Relaxed structures from a DFT study of interstitial Zn at the As core of the 90° Shockley partial in GaAs (F-43m)

They can include metastable forms and reference structures, such as a clean host or a free molecule. Learned potentials proposed many of the starting structures, and made any amorphous part.

The defect in the dipole's cell (As288Ga288Zn), relaxed in r2SCAN:
577
Lattice="19.6274 -19.6999 0.0151 21.968 19.6999 -0.0305 0 0 16.0337" pbc="T T T"
As 20.437 -16.823 0.015
Ga 22.724 -15.99 0.016
As 15.682 -13.53 0.017
As 22.621 -13.537 0.012
Ga 17.999 -12.708 0.018
Ga 24.9 -12.677 0.006
As 10.973 -10.27 0.022
As 17.962 -10.249 0.014
As 24.866 -10.239 0.005
Ga 20.279 -9.435 0.012
As 20.301 -6.978 0.014
As 27.171 -7.006 0.002
Ga 22.615 -6.156 0.012
Ga 29.474 -6.229 0.015
Ga 8.595 -6.126 0.018
Ga 15.69 -6.144 0.007
As 29.501 -3.797 0.006
As 36.232 -3.754 0.025
As 8.506 -3.664 0.022
As 15.81 -3.686 0.004
As 22.71 -3.7 0.017
Ga 3.821 -2.87 0.015
Ga 18.167 -2.871 0.009
Ga 25.02 -2.869 0.015
As 18.495 -0.424 0.008
As 25.244 -0.411 0.03
As 38.277 -0.43 0.005
Ga 1.139 0.423 0.019
Ga 20.815 0.427 -0.003
Ga 27.558 0.416 0.019
As 28.129 2.825 -0.008
As 35.46 2.825 0.011
As 21.126 2.873 0.003
As 14.35 3.008 -0.002
Ga 23.462 3.705 0.006
Ga 37.762 3.711 -0.002
Ga 16.636 3.76 0.003
As 30.593 6.062 0.008
As 16.706 6.194 0.006
As 23.577 6.161 0.001
Ga 32.932 6.933 0.003
Ga 19.001 7.001 -0.001
Ga 25.909 6.972 0.004
As 12.132 9.432 -0.016
As 19.021 9.447 -0.001
As 25.945 9.434 -0.002
Ga 14.43 10.228 0.02
Ga 28.273 10.249 0.005
Ga 21.321 10.268 -0.007
As 21.285 12.722 -0.012
As 28.248 12.717 -0.007
Ga 16.685 13.504 0.002
Ga 23.588 13.542 -0.013
As 23.486 15.998 -0.021
Ga 18.864 16.808 -0.007
Ga 31.804 -3.032 0.089
As 3.481 -0.415 0.074
Ga 7.905 0.418 0.068
Ga 35.961 0.377 0.112
Ga 30.573 3.557 0.057
As 14.404 12.666 0.051
As 32.01 -0.615 0.238
Ga 13.88 0.627 0.265
Ga 11.626 0.624 1.322
Ga 12.169 -6.06 1.95
As 12.228 -3.573 1.863
As 10.963 2.944 1.905
As 16.996 -16.816 2.022
Ga 19.292 -15.98 2.022
As 19.173 -13.529 2.018
As 26.046 -13.496 1.995
Ga 14.467 -12.751 2.022
Ga 21.475 -12.709 2.015
As 14.459 -10.267 2.014
As 21.433 -10.256 2.013
As 28.309 -10.244 1.994
Ga 30.62 -9.485 2.002
Ga 9.812 -9.403 2.028
Ga 16.792 -9.436 2.02
Ga 23.734 -9.429 2.013
As 30.61 -7.061 2.003
As 16.824 -6.968 2.026
As 23.752 -6.98 2.012
As 9.824 -6.908 2.018
Ga 19.158 -6.156 2.022
Ga 26.056 -6.173 2.005
As 5.032 -3.674 2.027
As 19.27 -3.696 2.031
As 26.132 -3.721 2.005
Ga 21.601 -2.862 2.024
Ga 28.437 -2.934 2.006
Ga 14.664 -2.815 1.988
Ga 35.122 -2.847 2.016
As 28.661 -0.477 1.97
As 34.651 -0.467 1.95
As 21.855 -0.409 2.037
Ga 17.47 0.424 2.037
Ga 24.174 0.44 2.028
Ga 39.35 0.435 2.001
As 4.241 2.877 2.005
As 17.705 2.876 2.008
As 24.603 2.875 2.012
Ga 34.186 3.55 2.017
Ga 20.011 3.706 2.011
Ga 26.99 3.675 2.013
Ga 6.492 3.766 1.967
Ga 13.207 3.834 1.977
As 27.075 6.142 2.008
As 34.1 6.057 2
As 20.122 6.16 2.005
As 13.266 6.252 2.004
Ga 29.435 6.919 2.023
Ga 8.704 7.026 1.953
Ga 15.573 6.998 2.009
Ga 22.433 6.99 2.005
As 15.581 9.432 2.016
As 22.471 9.447 2
As 29.461 9.414 2.006
Ga 17.872 10.254 2.005
Ga 24.786 10.27 2
As 17.838 12.698 2.002
As 24.764 12.731 1.995
Ga 20.125 13.528 1.995
Ga 27.082 13.562 1.999
As 20.027 15.977 1.989
Ga 22.306 16.813 1.985
As 22.029 19.273 1.993
Ga 32.885 -6.22 2.076
As 32.868 -3.782 2.139
Ga 7.348 -2.801 2.066
As 15.175 -0.399 2.069
Ga 4.657 0.432 2.067
As 31.72 2.733 2.09
As 7.04 -0.343 2.207
Ga 30.968 0.364 2.231
As 11.743 -0.361 3.655
Ga 11.172 -2.757 3.92
Ga 35.88 0.388 3.858
Ga 9.856 3.818 3.936
As 20.448 -16.819 4.027
Ga 22.734 -15.985 4.026
As 15.686 -13.536 4.02
As 22.62 -13.536 4.02
Ga 18.003 -12.711 4.02
Ga 24.909 -12.711 4.014
As 10.976 -10.271 4.026
As 17.969 -10.253 4.019
As 24.864 -10.267 4.014
Ga 27.159 -9.465 4.002
Ga 13.297 -9.396 4.009
Ga 20.286 -9.435 4.018
As 20.316 -6.979 4.019
As 27.153 -7.034 4.008
As 13.313 -6.904 3.989
Ga 29.463 -6.317 4.004
Ga 15.666 -6.114 4.028
Ga 22.629 -6.149 4.016
Ga 8.67 -6.016 4.027
As 29.455 -3.908 3.989
As 22.738 -3.695 4.017
As 36.246 -3.743 4.002
As 15.755 -3.645 4.041
As 8.695 -3.505 4.034
Ga 3.8 -2.882 4.023
Ga 18.132 -2.851 4.033
Ga 25.052 -2.871 4.011
As 3.477 -0.424 4.028
As 25.298 -0.418 4.01
As 38.233 -0.423 3.974
Ga 1.16 0.43 4.014
Ga 27.613 0.387 3.958
As 28.136 2.816 4.028
As 35.457 2.835 4.007
As 14.279 2.885 3.966
As 21.131 2.879 4.018
As 7.574 3.002 3.995
Ga 16.576 3.695 4.006
Ga 23.467 3.715 4.013
Ga 37.766 3.707 3.989
As 16.679 6.146 4.009
As 9.846 6.247 3.951
As 23.585 6.174 4.009
Ga 32.937 6.932 4.005
Ga 12.137 7.035 4.007
Ga 18.979 6.971 4.007
Ga 25.919 6.992 4.006
As 19.012 9.422 4.004
As 12.13 9.46 4.009
As 25.966 9.46 4.002
Ga 14.437 10.227 4.018
Ga 21.311 10.254 4.005
Ga 28.3 10.29 4.001
As 14.42 12.658 4.033
As 21.28 12.708 4
As 28.306 12.777 3.996
Ga 16.693 13.514 4.005
Ga 23.58 13.53 3.998
As 23.473 15.985 3.993
Ga 18.877 16.821 3.987
As 18.457 -0.404 4.095
Ga 14.041 0.417 4.059
Ga 20.795 0.433 4.064
Ga 30.574 3.574 4.089
As 30.596 6.072 4.05
Ga 31.674 -3.022 4.153
Ga 8.065 0.617 4.278
As 31.17 -0.62 4.62
Ga 10.316 0.615 5.351
As 28.899 -0.607 5.779
As 34.877 -0.455 5.886
As 10.94 2.936 5.918
As 16.98 -16.82 6.029
Ga 19.283 -15.987 6.031
As 19.167 -13.532 6.028
As 26.046 -13.492 6.031
Ga 14.508 -12.703 6.021
Ga 21.472 -12.713 6.027
As 21.432 -10.258 6.024
As 14.482 -10.234 6.01
As 28.31 -10.244 6.007
Ga 30.612 -9.462 6.03
Ga 9.813 -9.403 6.028
Ga 16.811 -9.422 6.021
Ga 23.733 -9.431 6.016
As 16.844 -6.962 6.017
As 23.754 -6.982 6.02
As 30.607 -7.034 6.031
As 9.822 -6.909 6.03
Ga 26.061 -6.185 6.015
Ga 12.165 -6.06 6.012
Ga 19.177 -6.149 6.022
As 5.01 -3.703 6.019
As 19.297 -3.693 6.021
As 26.131 -3.739 6.016
As 12.215 -3.569 6.01
Ga 28.439 -3.005 5.98
Ga 21.633 -2.859 6.024
Ga 35.102 -2.919 5.99
Ga 7.316 -2.824 6.02
As 21.944 -0.411 6.037
Ga 24.271 0.438 6.028
Ga 39.331 0.429 5.979
As 4.239 2.888 6.018
As 17.68 2.872 6.02
As 24.605 2.884 6.018
Ga 13.228 3.736 5.978
Ga 19.999 3.701 6.017
Ga 26.97 3.695 6.001
Ga 34.255 3.682 6.017
Ga 6.502 3.77 6.026
As 34.158 6.148 6.007
As 13.253 6.181 5.997
As 20.115 6.158 6.015
As 27.072 6.158 6.012
Ga 8.709 7.021 5.971
Ga 15.554 6.973 6.009
Ga 22.428 6.984 6.011
Ga 29.419 6.963 6.023
As 15.576 9.41 6.014
As 22.468 9.441 6.009
As 29.454 9.442 6.011
Ga 17.869 10.236 6.006
Ga 24.784 10.258 6.007
As 17.844 12.68 5.996
As 24.756 12.717 6.002
Ga 20.126 13.53 6.002
Ga 27.072 13.539 5.997
As 20.029 15.984 5.993
Ga 22.31 16.824 5.998
As 22.043 19.287 5.996
Ga 32.907 -6.267 6.053
As 32.88 -3.837 6.088
Ga 14.62 -2.786 6.066
As 6.782 -0.405 6.104
Ga 4.497 0.434 6.055
Ga 17.287 0.431 6.088
As 31.924 2.808 6.095
As 14.897 -0.332 6.208
Ga 32.614 0.417 6.299
As 10.194 -0.39 7.667
Ga 10.817 -2.785 7.923
Ga 27.894 0.418 7.929
Ga 35.944 0.377 7.89
Ga 9.87 3.788 7.936
As 20.446 -16.82 8.037
Ga 22.731 -15.984 8.037
As 15.682 -13.53 8.03
As 22.628 -13.529 8.03
Ga 18.001 -12.706 8.033
Ga 24.908 -12.665 8.023
As 10.978 -10.256 8.036
As 17.968 -10.245 8.03
As 24.879 -10.224 8.022
Ga 13.309 -9.419 8.017
Ga 20.287 -9.427 8.029
Ga 27.183 -9.419 8.01
As 20.32 -6.968 8.03
As 27.202 -6.974 8.021
As 13.346 -6.944 7.995
Ga 29.51 -6.184 8.033
Ga 8.595 -6.124 8.036
Ga 15.692 -6.14 8.023
Ga 22.638 -6.143 8.026
As 36.244 -3.784 7.982
As 8.506 -3.663 8.041
As 15.811 -3.682 8.021
As 22.758 -3.684 8.027
As 29.566 -3.731 8.024
Ga 3.825 -2.871 8.037
Ga 18.168 -2.866 8.026
Ga 25.085 -2.855 8.02
As 18.495 -0.419 8.028
As 25.486 -0.412 7.96
As 38.256 -0.433 7.984
Ga 20.818 0.431 8.015
As 35.456 2.82 8.011
As 7.627 2.892 8.008
As 21.128 2.878 8.022
As 28.183 2.859 7.978
As 14.345 3.01 8.016
Ga 30.594 3.626 8.037
Ga 23.465 3.713 8.018
Ga 37.763 3.71 8.008
Ga 16.631 3.765 8.02
As 30.601 6.109 8.018
As 9.838 6.219 7.97
As 16.703 6.198 8.019
As 23.576 6.167 8.019
Ga 12.135 7.001 7.999
Ga 18.998 7.004 8.018
Ga 25.91 6.973 8.018
Ga 32.941 6.953 8.007
As 12.129 9.431 8.009
As 19.02 9.449 8.017
As 25.946 9.435 8.016
Ga 14.436 10.202 8.019
Ga 21.32 10.269 8.013
Ga 28.273 10.252 8.02
As 14.418 12.63 8.033
As 21.287 12.721 8.009
As 28.248 12.72 8.01
Ga 16.696 13.476 7.995
Ga 23.59 13.542 8.008
As 23.489 15.997 8.003
Ga 18.866 16.803 7.992
Ga 31.888 -3.012 8.148
As 3.496 -0.415 8.098
Ga 1.157 0.426 8.054
Ga 7.905 0.42 8.092
Ga 13.872 0.63 8.281
As 32.45 -0.618 8.562
Ga 11.618 0.624 9.351
As 34.717 -0.614 9.75
As 12.229 -3.572 9.881
As 10.961 2.944 9.925
As 16.994 -16.816 10.031
Ga 19.293 -15.979 10.039
As 19.174 -13.527 10.034
As 26.045 -13.494 10.013
Ga 14.471 -12.746 10.034
Ga 21.477 -12.705 10.032
As 14.463 -10.262 10.028
As 21.44 -10.25 10.03
As 28.303 -10.244 10.011
Ga 30.607 -9.481 10.025
Ga 9.815 -9.398 10.044
Ga 16.796 -9.433 10.035
Ga 23.742 -9.42 10.03
As 30.596 -7.054 10.035
As 16.83 -6.964 10.04
As 23.77 -6.968 10.029
As 9.825 -6.904 10.035
Ga 19.166 -6.15 10.033
Ga 26.077 -6.154 10.025
Ga 12.17 -6.058 9.966
As 5.032 -3.676 10.05
As 19.286 -3.69 10.039
As 26.176 -3.699 10.026
Ga 35.114 -3.03 9.997
Ga 21.623 -2.855 10.023
Ga 28.492 -2.912 10.038
Ga 14.663 -2.814 10.004
As 28.8 -0.456 10.003
As 21.932 -0.406 10.009
Ga 17.465 0.43 10.049
Ga 24.289 0.43 9.961
Ga 39.312 0.432 9.994
As 4.243 2.877 10.026
As 17.703 2.882 10.025
As 24.627 2.875 10.01
Ga 34.161 3.57 10.003
Ga 20.01 3.711 10.026
Ga 27.01 3.665 10.016
Ga 6.492 3.768 9.987
Ga 13.205 3.834 9.996
As 27.086 6.136 10.015
As 34.104 6.072 10.005
As 13.266 6.25 10.022
As 20.12 6.165 10.023
Ga 29.437 6.936 10.037
Ga 8.701 7.027 9.97
Ga 15.573 6.995 10.026
Ga 22.432 6.991 10.023
As 15.581 9.427 10.03
As 22.47 9.448 10.02
As 29.461 9.425 10.023
Ga 17.87 10.252 10.022
Ga 24.787 10.268 10.019
As 17.834 12.698 10.017
As 24.764 12.729 10.016
Ga 20.121 13.528 10.012
Ga 27.082 13.56 10.019
As 20.016 15.98 10.001
Ga 22.296 16.816 10.002
As 22 19.276 10.007
Ga 32.906 -6.342 10.073
As 32.89 -3.938 10.133
Ga 7.348 -2.801 10.086
As 15.17 -0.397 10.084
Ga 4.659 0.432 10.094
As 31.709 2.794 10.074
As 7.043 -0.344 10.231
Ga 31.079 0.413 10.278
As 11.746 -0.364 11.677
Ga 11.173 -2.76 11.939
As 38.135 -0.427 11.94
Ga 35.745 0.396 11.891
As 20.445 -16.819 12.043
Ga 22.733 -15.983 12.043
As 15.676 -13.547 12.033
As 22.622 -13.533 12.037
Ga 17.996 -12.719 12.035
Ga 24.911 -12.703 12.03
As 10.979 -10.267 12.042
As 17.965 -10.259 12.034
As 24.872 -10.256 12.031
Ga 13.3 -9.393 12.024
Ga 20.283 -9.438 12.032
Ga 27.169 -9.443 12.02
As 20.314 -6.981 12.031
As 27.174 -7.005 12.031
As 13.316 -6.902 12.005
Ga 29.479 -6.231 12.038
Ga 15.67 -6.111 12.041
Ga 22.627 -6.15 12.027
Ga 8.671 -6.017 12.047
As 36.236 -3.751 12.039
As 22.738 -3.694 12.023
Ga 3.792 -2.882 12.041
Ga 25.053 -2.866 12.019
Ga 18.14 -2.849 12.038
As 3.459 -0.424 12.044
As 25.308 -0.411 11.994
Ga 1.137 0.426 12.028
Ga 20.827 0.428 12.039
Ga 27.632 0.417 11.958
As 28.146 2.835 12.049
As 35.419 2.844 11.998
As 14.279 2.884 11.983
As 21.139 2.876 12.024
As 7.575 3.002 12.013
Ga 16.576 3.699 12.025
Ga 23.478 3.704 12.018
Ga 37.754 3.692 11.995
Ga 9.855 3.819 11.955
As 9.845 6.246 11.966
As 16.677 6.151 12.031
As 23.59 6.165 12.02
Ga 32.942 6.938 12.017
Ga 12.136 7.033 12.023
Ga 18.977 6.975 12.027
Ga 25.924 6.981 12.019
As 19.006 9.428 12.026
As 12.129 9.457 12.024
As 25.968 9.452 12.017
Ga 14.443 10.202 12.044
Ga 21.307 10.256 12.023
Ga 28.3 10.288 12.022
As 21.272 12.711 12.019
As 28.307 12.774 12.016
Ga 16.688 13.499 12.027
Ga 23.575 13.531 12.016
As 23.464 15.987 12.009
Ga 18.86 16.818 11.997
As 29.508 -3.798 12.055
As 15.76 -3.643 12.052
As 8.696 -3.506 12.053
Ga 31.805 -3.032 12.12
As 18.478 -0.402 12.09
Ga 14.043 0.416 12.077
Ga 30.577 3.605 12.083
As 30.596 6.093 12.068
As 14.425 12.624 12.064
As 32.057 -0.623 12.205
Ga 8.069 0.617 12.3
Ga 10.317 0.615 13.368
As 10.94 2.938 13.934
As 16.96 -16.824 14.04
Ga 19.27 -15.996 14.043
As 19.157 -13.542 14.044
As 26.045 -13.494 14.047
Ga 14.516 -12.698 14.04
Ga 21.462 -12.724 14.042
As 21.418 -10.271 14.04
As 14.483 -10.232 14.026
As 28.308 -10.245 14.022
Ga 30.609 -9.461 14.04
Ga 9.814 -9.408 14.048
Ga 16.811 -9.422 14.037
Ga 23.717 -9.45 14.032
As 16.842 -6.963 14.032
As 23.72 -7.008 14.037
As 30.601 -7.034 14.047
As 9.824 -6.913 14.048
Ga 19.173 -6.151 14.034
Ga 26.02 -6.222 14.034
Ga 12.167 -6.062 14.029
As 26.048 -3.791 14.041
As 5.008 -3.704 14.034
As 19.29 -3.696 14.031
As 12.219 -3.57 14.027
Ga 28.328 -3.032 14.042
Ga 21.624 -2.865 14.031
Ga 7.313 -2.823 14.036
As 28.343 -0.61 14.027
As 35.045 -0.464 14.05
As 21.923 -0.416 14.034
Ga 24.24 0.44 14.018
Ga 39.257 0.422 13.978
As 4.237 2.886 14.034
As 17.685 2.871 14.033
As 24.602 2.88 14.032
Ga 13.23 3.734 13.995
Ga 20.005 3.694 14.027
Ga 26.967 3.69 14.035
Ga 34.27 3.708 14.046
Ga 6.499 3.769 14.042
As 13.255 6.18 14.012
As 20.118 6.153 14.028
As 27.07 6.153 14.031
As 34.164 6.164 14.026
Ga 8.707 7.019 13.986
Ga 15.554 6.975 14.036
Ga 22.432 6.977 14.025
As 22.468 9.436 14.023
As 29.455 9.435 14.034
Ga 17.865 10.245 14.03
Ga 24.784 10.253 14.021
As 17.831 12.692 14.031
As 24.755 12.713 14.016
Ga 20.115 13.537 14.02
Ga 27.07 13.538 14.014
As 20.012 15.993 14.011
Ga 22.294 16.827 14.012
As 21.992 19.287 13.999
Ga 32.908 -6.287 14.08
As 32.885 -3.864 14.115
Ga 35.102 -2.943 14.055
Ga 14.625 -2.785 14.08
As 6.774 -0.405 14.118
Ga 4.49 0.429 14.067
Ga 17.303 0.428 14.094
As 31.932 2.848 14.094
Ga 29.419 6.953 14.052
As 15.573 9.415 14.051
Zn 30.623 -0.569 14.185
As 14.91 -0.333 14.22
Ga 32.871 0.56 14.237
As 10.193 -0.389 15.678
Ga 10.817 -2.784 15.938
Ga 13.305 -9.427 16.036
Ga 27.169 -9.443 16.028
As 13.343 -6.95 16.013
As 7.628 2.891 16.023
Ga 9.87 3.789 15.952
As 9.84 6.221 15.985
Ga 12.137 7.002 16.012
